Relaxed structures from a DFT study of interstitial C at the Σ3 (112)[1-10] symmetric tilt grain boundary in CsCl-type NiAl

They can include metastable forms and reference structures, such as a clean host or a free molecule. Learned potentials proposed many of the starting structures, and made any amorphous part.

A periodic cell (Al88CNi88), relaxed in r2SCAN with the first 24 atoms held:
177
Lattice="8.0999 4.9602 0 -8.0999 4.9602 0 0 0 25.9508" pbc="T T T"
Al -1.013 0.835 0
Ni -5.063 3.319 0
Ni -1.013 3.319 0
Ni 3.037 3.319 0
Al -5.063 5.794 0
Al -1.012 5.795 0
Al 3.037 5.795 0
Ni -1.012 8.279 0
Al -3.038 2.48 1.306
Al 1.012 2.48 1.306
Ni -7.088 4.926 1.26
Ni -3.038 4.926 1.26
Ni 1.012 4.926 1.26
Ni 5.063 4.926 1.26
Al -3.037 7.44 1.306
Al 1.012 7.44 1.306
Al -3.038 2.48 24.645
Al 1.012 2.48 24.645
Al -3.037 7.44 24.645
Al 1.012 7.44 24.645
Ni -7.088 4.926 24.691
Ni -3.038 4.926 24.691
Ni 1.012 4.926 24.691
Ni 5.063 4.926 24.691
Ni -1.013 1.645 2.349
Al -5.063 4.138 2.38
Al -1.012 4.136 2.378
Al 3.037 4.138 2.381
Ni -5.063 6.608 2.352
Ni -1.013 6.606 2.352
Ni 3.037 6.608 2.35
Al -1.012 9.097 2.381
Al 1.01 0.831 3.558
Ni -3.038 3.327 3.574
Ni 1.013 3.329 3.576
Ni 5.06 3.324 3.58
Al -3.039 5.79 3.556
Al 1.014 5.791 3.557
Al 5.063 5.789 3.556
Ni 1.013 8.287 3.579
Al -1.013 2.487 4.712
Al 3.035 2.492 4.722
Ni -5.065 4.976 4.727
Ni -1.01 4.974 4.72
Ni 3.038 4.977 4.73
Ni 7.086 4.967 4.733
Al -1.013 7.447 4.716
Al 3.037 7.451 4.719
Ni 1.011 1.677 5.88
Al -3.037 4.147 5.893
Al 1.013 4.15 5.903
Al 5.057 4.147 5.904
Ni -3.038 6.635 5.875
Ni 1.011 6.636 5.879
Ni 5.063 6.634 5.873
Al 1.016 9.109 5.903
Al -1.011 5.789 7.049
Al -1.014 0.826 7.051
Ni -5.06 3.307 7.079
Ni -1.014 3.293 7.062
Ni 3.03 3.306 7.091
Al -5.066 5.794 7.054
Al 3.036 5.793 7.06
Ni -1.011 8.266 7.067
Al -3.031 2.485 8.227
Al 1.004 2.49 8.242
Ni -7.089 4.963 8.232
Ni -3.037 4.968 8.207
Ni 1.006 4.966 8.235
Ni 5.062 4.96 8.23
Al 1.017 7.449 8.243
Al -3.037 7.45 8.235
Ni -1.012 1.622 9.379
Al -1.013 4.126 9.371
Al -5.061 4.158 9.396
Al 3.034 4.157 9.407
Ni -5.08 6.628 9.38
Ni -1.009 6.601 9.375
Ni 3.066 6.63 9.388
Al -1.008 9.093 9.393
Al -3.076 5.807 10.536
Al 1.01 0.845 10.582
Ni -3.019 3.324 10.585
Ni 1.008 3.342 10.624
Ni 5.06 3.322 10.613
Al 1.011 5.805 10.579
Al 5.068 5.782 10.581
Ni 1.027 8.295 10.614
Al -1.008 7.473 11.632
Al 3.094 7.48 11.648
Al -1.018 2.446 11.657
Al 3.031 2.512 11.663
Ni -1.187 4.88 11.677
Ni -5.068 5.043 11.703
Ni 3.03 5.009 11.711
Ni 7.097 4.975 11.706
Ni 1.011 1.7 12.974
Al -3.126 4.079 12.975
Al 5.06 4.117 12.975
Al 0.986 4.2 12.976
C -0.5 6.019 12.974
Ni -3.094 6.581 12.975
Ni 5.082 6.573 12.973
Ni 1.287 6.709 12.975
Al 1.044 9.15 12.975
Ni -5.069 5.042 14.244
Ni 3.03 5.008 14.238
Ni 7.096 4.975 14.241
Al -1.019 2.446 14.293
Al 3.03 2.511 14.288
Ni -1.187 4.883 14.273
Al -1.007 7.473 14.318
Al 3.093 7.479 14.303
Ni 1.007 3.342 15.327
Ni 5.059 3.322 15.336
Ni 1.026 8.295 15.336
Al 1.01 0.845 15.368
Ni -3.02 3.325 15.365
Al -3.076 5.807 15.413
Al 1.011 5.804 15.372
Al 5.068 5.783 15.368
Al 3.033 4.157 16.543
Ni -1.012 1.622 16.571
Al -1.012 4.126 16.579
Al -5.062 4.158 16.553
Ni -5.08 6.628 16.57
Ni -1.009 6.601 16.575
Ni 3.066 6.63 16.563
Al -1.008 9.094 16.556
Al -3.031 2.485 17.723
Al 1.004 2.491 17.709
Ni -7.089 4.963 17.718
Ni -3.037 4.968 17.742
Ni 1.007 4.966 17.717
Ni 5.062 4.961 17.721
Al 1.017 7.45 17.707
Al -3.038 7.451 17.715
Al -1.013 0.827 18.899
Ni -5.06 3.307 18.871
Ni -1.014 3.293 18.888
Ni 3.03 3.307 18.86
Al -5.066 5.794 18.896
Al -1.011 5.789 18.901
Al 3.036 5.793 18.89
Ni -1.011 8.266 18.883
Al 1.013 4.149 20.047
Al 5.057 4.147 20.047
Al 1.015 9.108 20.048
Ni 1.01 1.676 20.07
Al -3.037 4.147 20.057
Ni -3.038 6.634 20.074
Ni 1.011 6.636 20.072
Ni 5.062 6.634 20.077
Al -1.013 2.486 21.239
Al 3.035 2.491 21.229
Ni -5.065 4.976 21.222
Ni -1.01 4.973 21.23
Ni 3.038 4.977 21.22
Ni 7.086 4.967 21.218
Al -1.013 7.447 21.234
Al 3.037 7.45 21.231
Al 1.011 0.83 22.393
Ni -3.038 3.326 22.376
Ni 1.013 3.328 22.375
Ni 5.061 3.324 22.371
Al -3.039 5.789 22.395
Al 1.014 5.79 22.394
Al 5.063 5.788 22.395
Ni 1.013 8.287 22.372
Ni -1.013 1.645 23.601
Al -5.063 4.138 23.57
Al -1.013 4.136 23.572
Al 3.038 4.138 23.569
Ni -5.063 6.608 23.599
Ni -1.012 6.606 23.599
Ni 3.037 6.607 23.6
Al -1.013 9.097 23.569

A periodic cell (Al88CNi88), relaxed in r2SCAN with the first 24 atoms held:
177
Lattice="8.0999 4.9602 0 -8.0999 4.9602 0 0 0 25.9508" pbc="T T T"
Al -1.013 0.835 0
Ni -5.063 3.319 0
Ni -1.013 3.319 0
Ni 3.037 3.319 0
Al -5.063 5.794 0
Al -1.012 5.795 0
Al 3.037 5.795 0
Ni -1.012 8.279 0
Al -3.038 2.48 1.306
Al 1.012 2.48 1.306
Ni -7.088 4.926 1.26
Ni -3.038 4.926 1.26
Ni 1.012 4.926 1.26
Ni 5.063 4.926 1.26
Al -3.037 7.44 1.306
Al 1.012 7.44 1.306
Al -3.038 2.48 24.645
Al 1.012 2.48 24.645
Al -3.037 7.44 24.645
Al 1.012 7.44 24.645
Ni -7.088 4.926 24.691
Ni -3.038 4.926 24.691
Ni 1.012 4.926 24.691
Ni 5.063 4.926 24.691
Ni -5.063 6.606 2.348
Ni -1.013 1.647 2.35
Al -5.063 4.136 2.378
Al -1.013 4.137 2.379
Al 3.037 4.138 2.379
Ni -1.013 6.606 2.35
Ni 3.037 6.607 2.352
Al -1.012 9.098 2.379
Al 1.011 0.831 3.552
Ni -3.039 3.329 3.576
Ni 1.01 3.328 3.576
Ni 5.065 3.328 3.576
Al -3.037 5.791 3.553
Al 1.012 5.792 3.557
Al 5.062 5.792 3.557
Ni 1.015 8.289 3.575
Al -1.014 2.492 4.716
Al 3.037 2.492 4.711
Ni -5.063 4.98 4.716
Ni -1.014 4.976 4.724
Ni 3.037 4.975 4.725
Ni 7.088 4.977 4.724
Al -1.011 7.452 4.715
Al 3.037 7.453 4.721
Ni 1.014 1.675 5.867
Al -3.041 4.15 5.901
Al 1.011 4.151 5.897
Al 5.064 4.151 5.897
Ni -3.04 6.635 5.867
Ni 1.012 6.641 5.878
Ni 5.063 6.64 5.878
Al 1.016 9.111 5.901
Al -1.009 0.832 7.045
Al -1.016 5.792 7.046
Ni -5.063 3.301 7.088
Ni -1.014 3.304 7.077
Ni 3.037 3.302 7.061
Al -5.063 5.79 7.05
Al 3.037 5.793 7.054
Ni -1.011 8.264 7.075
Al -3.043 2.493 8.238
Al 1.011 2.487 8.223
Ni -7.083 4.971 8.227
Ni -3.042 4.972 8.227
Ni 1.001 4.967 8.222
Ni 5.073 4.967 8.222
Al -3.037 7.448 8.223
Al 1.018 7.453 8.238
Ni -1.016 1.648 9.367
Al -5.063 4.146 9.403
Al -1.02 4.147 9.389
Al 3.037 4.138 9.359
Ni -5.063 6.623 9.386
Ni -1.01 6.609 9.367
Ni 3.038 6.593 9.408
Al -1.005 9.108 9.389
Al 1.003 0.84 10.579
Ni -3.026 3.345 10.614
Ni 0.993 3.333 10.569
Ni 5.081 3.332 10.568
Al -3.028 5.8 10.579
Al 0.991 5.82 10.559
Al 5.085 5.819 10.559
Ni 0.999 8.305 10.613
Al 3.037 2.406 11.649
Ni 3.039 5.075 11.602
Al -1.011 2.49 11.654
Ni -5.063 4.993 11.71
Ni -0.992 4.997 11.701
Ni 7.067 4.997 11.7
Al -1.015 7.45 11.655
Al 3.036 7.489 11.664
Ni 0.905 1.595 12.974
C 3.037 3.857 12.976
Al -3.032 4.131 12.975
Al 0.951 4.114 12.975
Al 5.124 4.114 12.975
Ni -2.931 6.556 12.974
Ni 0.977 6.623 12.975
Ni 5.095 6.623 12.973
Al 1.007 9.091 12.975
Ni -5.063 4.992 14.239
Ni -0.993 4.996 14.248
Ni 7.066 4.996 14.248
Al 3.038 2.405 14.302
Al -1.012 2.489 14.296
Ni 3.037 5.075 14.349
Al -1.015 7.449 14.297
Al 3.036 7.49 14.287
Ni -3.025 3.345 15.337
Ni 0.998 8.305 15.337
Al 1.002 0.84 15.37
Ni 0.993 3.332 15.382
Ni 5.08 3.332 15.383
Al -3.029 5.801 15.371
Al 0.99 5.82 15.392
Al 5.084 5.82 15.391
Al -5.063 4.147 16.547
Ni 3.036 6.593 16.543
Ni -1.016 1.649 16.583
Al -1.02 4.148 16.561
Al 3.037 4.138 16.591
Ni -5.064 6.623 16.564
Ni -1.01 6.609 16.584
Al -1.006 9.108 16.561
Al -3.043 2.493 17.712
Al 1.011 2.487 17.728
Ni -7.083 4.972 17.723
Ni -3.043 4.972 17.724
Ni 1.001 4.967 17.73
Ni 5.073 4.967 17.728
Al -3.037 7.448 17.727
Al 1.017 7.454 17.712
Al -1.009 0.832 18.904
Ni -5.063 3.301 18.863
Ni -1.015 3.305 18.875
Ni 3.037 3.302 18.89
Al -5.063 5.79 18.9
Al -1.017 5.793 18.905
Al 3.037 5.793 18.896
Ni -1.011 8.264 18.875
Al -3.042 4.15 20.05
Al 1.016 9.11 20.049
Ni 1.014 1.674 20.084
Al 1.011 4.151 20.054
Al 5.064 4.151 20.053
Ni -3.041 6.635 20.084
Ni 1.012 6.64 20.072
Ni 5.063 6.64 20.073
Al -1.015 2.491 21.235
Al 3.037 2.492 21.24
Ni -5.063 4.979 21.234
Ni -1.015 4.976 21.226
Ni 3.037 4.975 21.225
Ni 7.088 4.976 21.225
Al -1.011 7.452 21.235
Al 3.037 7.452 21.23
Al 1.01 0.83 22.399
Ni -3.04 3.328 22.375
Ni 1.01 3.327 22.375
Ni 5.065 3.327 22.374
Al -3.037 5.79 22.398
Al 1.012 5.791 22.394
Al 5.062 5.792 22.394
Ni 1.014 8.288 22.374
Ni -1.013 1.647 23.601
Al -5.064 4.137 23.573
Al -1.013 4.137 23.572
Al 3.037 4.138 23.571
Ni -5.063 6.607 23.602
Ni -1.012 6.606 23.6
Ni 3.037 6.606 23.599
Al -1.012 9.098 23.571

A periodic cell (Al88CNi88), relaxed in r2SCAN with the first 24 atoms held:
177
Lattice="8.0999 4.9602 0 -8.0999 4.9602 0 0 0 25.9508" pbc="T T T"
Al -1.013 0.835 0
Ni -5.063 3.319 0
Ni -1.013 3.319 0
Ni 3.037 3.319 0
Al -5.063 5.794 0
Al -1.012 5.795 0
Al 3.037 5.795 0
Ni -1.012 8.279 0
Al -3.038 2.48 1.306
Al 1.012 2.48 1.306
Ni -7.088 4.926 1.26
Ni -3.038 4.926 1.26
Ni 1.012 4.926 1.26
Ni 5.063 4.926 1.26
Al -3.037 7.44 1.306
Al 1.012 7.44 1.306
Al -3.038 2.48 24.645
Al 1.012 2.48 24.645
Al -3.037 7.44 24.645
Al 1.012 7.44 24.645
Ni -7.088 4.926 24.691
Ni -3.038 4.926 24.691
Ni 1.012 4.926 24.691
Ni 5.063 4.926 24.691
Ni -5.06 6.608 2.347
Ni -1.013 6.612 2.347
Ni -1.011 1.651 2.353
Al -5.061 4.138 2.381
Al -1.014 4.142 2.384
Al 3.037 4.14 2.376
Ni 3.038 6.607 2.354
Al -1.012 9.102 2.378
Al 1.015 0.83 3.548
Ni -3.037 3.338 3.587
Ni 1.011 3.329 3.575
Ni 5.065 3.336 3.57
Al -3.033 5.796 3.559
Al 1.008 5.791 3.554
Al 5.066 5.8 3.556
Ni 1.014 8.282 3.58
Al -1.011 2.501 4.724
Al 3.046 2.497 4.708
Ni -5.056 4.984 4.726
Ni -1.016 4.98 4.744
Ni 3.037 4.983 4.716
Ni 7.09 4.979 4.726
Al -1.015 7.455 4.711
Al 3.042 7.461 4.72
Ni 1.029 1.679 5.849
Al -3.033 4.168 5.927
Al 1.013 4.16 5.892
Al 5.066 4.166 5.885
Ni 1.006 6.65 5.867
Ni -3.029 6.651 5.881
Ni 5.065 6.656 5.88
Al 1.02 9.12 5.89
Al -1.005 0.855 7.038
Al 3.04 5.812 7.038
Ni -5.065 3.316 7.086
Ni -0.996 3.326 7.105
Ni 3.054 3.327 7.051
Al -5.05 5.803 7.055
Al -1.016 5.817 7.077
Ni -1.011 8.296 7.053
Al -3.043 2.511 8.242
Al 1.027 2.482 8.177
Ni -7.089 4.965 8.203
Ni 1.026 5.002 8.198
Ni 5.07 4.99 8.201
Al -3.035 7.474 8.234
Al 0.995 7.46 8.229
Ni -3.042 5.002 8.301
Ni -1.021 1.659 9.361
Al -5.081 4.154 9.401
Al -1.015 4.181 9.422
Al 3.083 4.169 9.359
Ni -5.076 6.628 9.391
Ni 3.01 6.606 9.382
Ni -1.036 6.68 9.41
Al -1.01 9.144 9.383
Ni 1.224 3.179 10.48
Al 1.017 0.792 10.57
Ni -3.113 3.329 10.599
Ni 5.063 3.383 10.595
Al -3.063 5.837 10.612
Al 1.01 5.816 10.589
Al 5.06 5.831 10.557
Ni 1.016 8.272 10.605
C -0.061 4.204 11.271
Al -1.039 2.506 11.653
Al 3.095 2.477 11.697
Ni -5.073 4.987 11.723
Ni 3.078 5.009 11.693
Ni 7.085 5.102 11.711
Al 3.023 7.44 11.679
Al -1.023 7.664 11.679
Ni -1.149 5.403 12.034
Ni 1.027 1.626 13.001
Al 1.038 4.131 13.014
Al -3.087 4.16 13.015
Al 5.053 4.174 12.983
Ni 1.063 6.639 13.01
Ni -3.089 6.65 13.021
Ni 5.082 6.661 12.955
Al 1.012 9.098 12.985
Ni 7.083 4.925 14.243
Ni 3.017 5.032 14.213
Al -1.016 2.425 14.29
Al 3.026 2.498 14.297
Ni -5.08 5.014 14.259
Al -1.019 7.359 14.274
Al 3.044 7.469 14.298
Ni -1.022 4.914 14.377
Ni 0.995 3.299 15.338
Ni 5.06 3.314 15.321
Ni 1 8.268 15.339
Al 0.994 0.809 15.377
Ni -3.029 3.314 15.351
Al -3.055 5.786 15.395
Al 1.011 5.784 15.387
Al 5.058 5.783 15.352
Al 3.032 4.14 16.532
Al -1.022 9.064 16.542
Ni -1.022 1.603 16.575
Al -5.07 4.136 16.551
Al -1.017 4.098 16.6
Ni -5.09 6.609 16.562
Ni -1.016 6.575 16.589
Ni 3.038 6.603 16.559
Al -3.042 2.464 17.717
Al 1.001 2.465 17.718
Ni -7.101 4.94 17.72
Ni -3.046 4.942 17.733
Ni 1.014 4.941 17.729
Ni 5.059 4.939 17.704
Al -3.05 7.428 17.706
Al 1.012 7.426 17.712
Al -1.022 0.803 18.898
Ni -5.067 3.29 18.868
Ni -1.016 3.273 18.895
Ni 3.03 3.292 18.857
Al -5.073 5.778 18.892
Al -1.016 5.766 18.905
Al 3.038 5.777 18.89
Ni -1.018 8.234 18.864
Al 5.057 4.134 20.041
Al 1.007 9.094 20.047
Ni 1.003 1.66 20.079
Al -3.044 4.135 20.054
Al 1.012 4.134 20.053
Ni -3.045 6.622 20.071
Ni 1.011 6.623 20.076
Ni 5.059 6.623 20.08
Al -1.017 2.476 21.242
Al 3.034 2.482 21.227
Ni -5.069 4.968 21.221
Ni -1.015 4.962 21.228
Ni 3.037 4.967 21.219
Ni 7.082 4.959 21.223
Al -1.017 7.438 21.23
Al 3.034 7.442 21.232
Al 1.008 0.823 22.396
Ni -3.041 3.321 22.377
Ni 1.011 3.32 22.376
Ni 5.06 3.321 22.37
Al -3.041 5.784 22.393
Al 1.012 5.784 22.394
Al 5.06 5.783 22.395
Ni 1.009 8.28 22.372
Ni -1.014 1.643 23.604
Al -5.065 4.135 23.57
Al -1.014 4.133 23.573
Al 3.037 4.134 23.569
Ni -5.064 6.604 23.599
Ni -1.014 6.602 23.598
Ni 3.037 6.604 23.6
Al -1.015 9.093 23.57

A periodic cell (Al88CNi88), relaxed in r2SCAN with the first 24 atoms held:
177
Lattice="8.0999 4.9602 0 -8.0999 4.9602 0 0 0 25.9508" pbc="T T T"
Al -1.013 0.835 0
Ni -5.063 3.319 0
Ni -1.013 3.319 0
Ni 3.037 3.319 0
Al -5.063 5.794 0
Al -1.012 5.795 0
Al 3.037 5.795 0
Ni -1.012 8.279 0
Al -3.038 2.48 1.306
Al 1.012 2.48 1.306
Ni -7.088 4.926 1.26
Ni -3.038 4.926 1.26
Ni 1.012 4.926 1.26
Ni 5.063 4.926 1.26
Al -3.037 7.44 1.306
Al 1.012 7.44 1.306
Al -3.038 2.48 24.645
Al 1.012 2.48 24.645
Al -3.037 7.44 24.645
Al 1.012 7.44 24.645
Ni -7.088 4.926 24.691
Ni -3.038 4.926 24.691
Ni 1.012 4.926 24.691
Ni 5.063 4.926 24.691
Ni -1.014 1.657 2.345
Ni -5.062 6.617 2.345
Ni -1.01 6.619 2.35
Ni 3.034 6.619 2.349
Al -5.064 4.147 2.373
Al -1.013 4.152 2.376
Al 3.038 4.152 2.376
Al -1.011 9.108 2.372
Al 1.012 0.851 3.542
Al -3.037 5.814 3.547
Al 5.061 5.814 3.547
Ni -3.043 3.35 3.572
Ni 1.013 3.35 3.569
Ni 5.069 3.351 3.571
Al 1.012 5.816 3.561
Ni 1.013 8.312 3.572
Al -1.014 2.529 4.7
Al 3.04 2.529 4.699
Ni -5.068 5.01 4.705
Ni -1.019 5.014 4.72
Ni 3.044 5.014 4.72
Ni 7.094 5.01 4.704
Al -1.003 7.487 4.717
Al 3.029 7.487 4.717
Ni 1.013 1.726 5.837
Al -3.05 4.199 5.879
Al 1.013 4.2 5.885
Al 5.077 4.2 5.878
Ni -3.039 6.687 5.854
Ni 1.012 6.672 5.909
Ni 5.065 6.687 5.856
Al 1.013 9.158 5.897
Al -1.005 0.894 7.024
Ni -1.039 3.371 7.044
Ni 3.066 3.372 7.041
Al -5.069 5.855 7.024
Al -1.019 5.861 7.043
Al 3.045 5.862 7.042
Ni -5.068 3.376 7.08
Ni -1.006 8.335 7.079
Al -3.045 2.558 8.212
Al 1.013 2.56 8.157
Ni -3.052 5.038 8.186
Ni 5.08 5.038 8.183
Ni -7.086 5.068 8.232
Ni 1.013 5.056 8.211
Al -3.029 7.519 8.211
Al 1.012 7.54 8.243
Ni -1.045 1.718 9.337
Al -1.059 4.249 9.348
Al 3.088 4.25 9.345
Ni -5.028 6.678 9.335
Al -5.057 4.231 9.404
Ni -1.035 6.705 9.386
Ni 3.058 6.706 9.387
Al -1.016 9.191 9.402
Ni 1.016 3.603 10.316
Al 1.014 0.93 10.568
Ni -3.009 3.379 10.587
Ni 5.042 3.383 10.584
Al -3.05 5.852 10.568
Al 5.078 5.853 10.567
Al 1.012 5.954 10.559
Ni 1.014 8.41 10.622
Al -1.02 2.569 11.639
Al 3.06 2.57 11.636
Ni -5.044 5.046 11.727
Ni 7.074 5.048 11.727
Ni -1.029 5.105 11.702
Ni 3.056 5.106 11.699
Al -1.028 7.531 11.662
Al 3.054 7.531 11.662
C 1.026 2.568 11.813
Al -3.04 4.139 12.976
Al 5.062 4.14 12.975
Al 1.013 4.157 13.031
Ni -3.088 6.617 12.971
Ni 1.01 6.573 12.964
Ni 5.105 6.617 12.969
Al 1.012 9.006 13.002
Ni 0.978 1.428 13.234
Ni -1.011 4.891 14.233
Ni 3.032 4.891 14.233
Al -1.039 2.4 14.33
Al 3.048 2.396 14.326
Ni -5.083 4.911 14.273
Ni 7.101 4.91 14.275
Al -1.023 7.349 14.271
Al 3.042 7.349 14.272
Ni -3.066 3.274 15.328
Ni 5.084 3.274 15.324
Ni 1.009 8.164 15.347
Ni 1.008 3.249 15.376
Al -3.039 5.733 15.361
Al 1.011 5.712 15.375
Al 5.057 5.733 15.362
Al 1.01 0.725 15.489
Al 3.043 4.071 16.55
Ni -1.028 1.575 16.605
Al -5.072 4.065 16.561
Al -1.024 4.072 16.551
Ni -5.054 6.536 16.603
Ni -1.011 6.531 16.555
Ni 3.031 6.53 16.555
Al -1.009 9.024 16.561
Al -3.051 2.43 17.709
Al 1.01 2.422 17.734
Ni -3.043 4.907 17.715
Ni 1.01 4.893 17.716
Ni 5.063 4.906 17.715
Al -3.029 7.391 17.707
Al 1.01 7.377 17.718
Ni -7.09 4.887 17.774
Al -1.02 0.776 18.915
Ni -1.022 3.248 18.872
Ni 3.044 3.248 18.871
Ni -5.069 3.251 18.88
Al -5.059 5.737 18.914
Al -1.015 5.737 18.891
Al 3.036 5.736 18.891
Ni -1.01 8.211 18.879
Al -3.04 4.111 20.049
Al 1.011 4.103 20.047
Al 5.062 4.111 20.049
Ni 1.011 1.632 20.088
Ni -3.031 6.601 20.075
Ni 1.011 6.586 20.074
Ni 5.052 6.601 20.076
Al 1.011 9.061 20.072
Al -1.017 2.46 21.235
Al 3.04 2.46 21.235
Ni -5.061 4.944 21.237
Ni -1.014 4.943 21.219
Ni 3.035 4.942 21.219
Ni 7.082 4.944 21.237
Al -1.011 7.418 21.237
Al 3.033 7.418 21.238
Al 1.011 0.81 22.401
Ni -3.04 3.31 22.374
Ni 1.012 3.305 22.37
Ni 5.063 3.309 22.374
Al -3.034 5.772 22.396
Al 1.011 5.768 22.395
Al 5.057 5.772 22.396
Ni 1.011 8.265 22.383
Ni -1.015 1.635 23.601
Al -5.063 4.125 23.576
Al -1.013 4.126 23.57
Al 3.037 4.126 23.57
Ni -5.061 6.595 23.601
Ni -1.012 6.596 23.605
Ni 3.036 6.596 23.606
Al -1.014 9.086 23.576

A periodic cell (Al88CNi88), relaxed in r2SCAN with the first 24 atoms held:
177
Lattice="8.0999 4.9602 0 -8.0999 4.9602 0 0 0 25.9508" pbc="T T T"
Al -1.013 0.835 0
Ni -5.063 3.319 0
Ni -1.013 3.319 0
Ni 3.037 3.319 0
Al -5.063 5.794 0
Al -1.012 5.795 0
Al 3.037 5.795 0
Ni -1.012 8.279 0
Al -3.038 2.48 1.306
Al 1.012 2.48 1.306
Ni -7.088 4.926 1.26
Ni -3.038 4.926 1.26
Ni 1.012 4.926 1.26
Ni 5.063 4.926 1.26
Al -3.037 7.44 1.306
Al 1.012 7.44 1.306
Al -3.038 2.48 24.645
Al 1.012 2.48 24.645
Al -3.037 7.44 24.645
Al 1.012 7.44 24.645
Ni -7.088 4.926 24.691
Ni -3.038 4.926 24.691
Ni 1.012 4.926 24.691
Ni 5.063 4.926 24.691
Ni -1.009 1.646 2.341
Ni -5.067 6.606 2.342
Ni -1.017 6.613 2.35
Ni 3.04 6.612 2.35
Al -5.067 4.139 2.383
Al -1.014 4.141 2.37
Al 3.038 4.141 2.369
Al -1.008 9.1 2.384
Al -3.049 5.796 3.544
Al 1.011 5.798 3.549
Al 5.073 5.796 3.543
Al 1.012 0.833 3.561
Ni -3.035 3.333 3.571
Ni 1.013 3.331 3.552
Ni 5.059 3.332 3.571
Ni 1.012 8.281 3.606
Al -1.008 2.5 4.704
Al 3.032 2.499 4.704
Ni -5.069 4.99 4.736
Ni -1.039 4.986 4.702
Ni 3.062 4.987 4.701
Ni 7.092 4.989 4.736
Al -1.017 7.467 4.716
Al 3.041 7.468 4.715
Al 1.011 4.156 5.826
Ni -3.049 6.644 5.846
Ni 5.072 6.644 5.844
Ni 1.012 1.712 5.889
Al -3.045 4.155 5.89
Al 5.069 4.155 5.89
Ni 1.012 6.654 5.88
Al 1.011 9.136 5.921
Ni 3.064 3.312 7.05
Al -1.062 5.827 7.009
Al 3.088 5.828 7.008
Al -1.025 0.843 7.068
Ni -5.042 3.333 7.094
Ni -1.042 3.31 7.05
Al -5.052 5.804 7.069
Ni -1.036 8.292 7.095
Ni 1.016 5.169 7.969
Al -3.023 2.47 8.243
Al 1.012 2.462 8.234
Ni -2.999 4.943 8.23
Ni 5.022 4.943 8.229
Al -3.054 7.431 8.244
Al 1.011 7.526 8.238
Ni -7.088 5.003 8.272
Ni -1.051 1.582 9.417
Al -5.042 4.113 9.422
Al -1.03 4.111 9.433
C 1.012 4.106 9.421
Al 3.055 4.109 9.435
Ni -5.023 6.54 9.416
Ni -1.038 6.61 9.381
Ni 3.06 6.609 9.38
Al -1.034 9.073 9.422
Al 1.013 0.745 10.636
Al -3.018 5.752 10.612
Al 1.012 5.762 10.623
Al 5.042 5.751 10.612
Ni 1.013 8.209 10.625
Ni -3.002 3.282 10.654
Ni 5.027 3.282 10.655
Ni 1.008 3.152 10.952
Al -1.064 2.375 11.746
Al 3.085 2.376 11.745
Ni -5.041 4.902 11.721
Ni 7.067 4.902 11.721
Al -1.023 7.384 11.68
Al 3.048 7.384 11.68
Ni -1.033 4.951 11.778
Ni 3.059 4.951 11.778
Ni 1.01 1.618 13.018
Al -3.04 4.105 13.014
Al 5.063 4.106 13.014
Ni -3.03 6.581 13.025
Ni 1.01 6.564 12.984
Ni 5.05 6.581 13.026
Al 1.013 9.059 12.995
Al 1.012 4.12 13.109
Ni -5.069 5.018 14.249
Ni 7.092 5.018 14.248
Al -1.014 2.5 14.342
Al 3.037 2.5 14.341
Ni -1.023 5.008 14.283
Ni 3.046 5.008 14.283
Al -1.008 7.454 14.3
Al 3.03 7.454 14.3
Al 1.012 0.828 15.39
Ni -3.049 3.327 15.363
Ni 1.011 3.32 15.411
Ni 5.071 3.327 15.363
Al -3.045 5.795 15.397
Al 1.012 5.796 15.398
Al 5.067 5.794 15.397
Ni 1.011 8.28 15.356
Ni -1.009 1.639 16.597
Al -5.068 4.143 16.557
Al -1.021 4.145 16.578
Al 3.045 4.145 16.577
Ni -5.068 6.599 16.596
Ni -1.016 6.611 16.581
Ni 3.039 6.611 16.581
Al -1.009 9.103 16.557
Al -3.038 2.485 17.727
Al 1.012 2.481 17.744
Ni -7.088 4.96 17.739
Ni -3.045 4.961 17.739
Ni 1.012 4.958 17.741
Ni 5.07 4.962 17.739
Al -3.038 7.445 17.727
Al 1.012 7.443 17.722
Al -1.012 0.825 18.915
Ni -5.066 3.298 18.875
Ni -1.017 3.298 18.889
Ni 3.041 3.298 18.89
Al -5.064 5.785 18.914
Al -1.015 5.787 18.906
Al 3.039 5.787 18.906
Ni -1.01 8.258 18.875
Ni 1.012 1.673 20.092
Al -3.041 4.147 20.059
Al 1.012 4.146 20.061
Al 5.065 4.147 20.059
Ni -3.039 6.635 20.086
Ni 1.012 6.632 20.079
Ni 5.062 6.635 20.086
Al 1.012 9.104 20.058
Al -1.014 2.488 21.243
Al 3.038 2.488 21.243
Ni -5.066 4.972 21.234
Ni -1.015 4.974 21.23
Ni 3.038 4.974 21.231
Ni 7.089 4.972 21.234
Al -1.012 7.448 21.237
Al 3.036 7.448 21.238
Al 1.012 0.828 22.402
Ni -3.04 3.326 22.377
Ni 1.012 3.325 22.378
Ni 5.064 3.327 22.377
Al -3.039 5.789 22.399
Al 1.012 5.789 22.398
Al 5.062 5.789 22.4
Ni 1.012 8.286 22.378
Ni -1.013 1.646 23.605
Al -5.063 4.136 23.575
Al -1.013 4.137 23.574
Al 3.037 4.136 23.574
Ni -5.062 6.605 23.605
Ni -1.013 6.605 23.602
Ni 3.037 6.604 23.602
Al -1.013 9.096 23.575
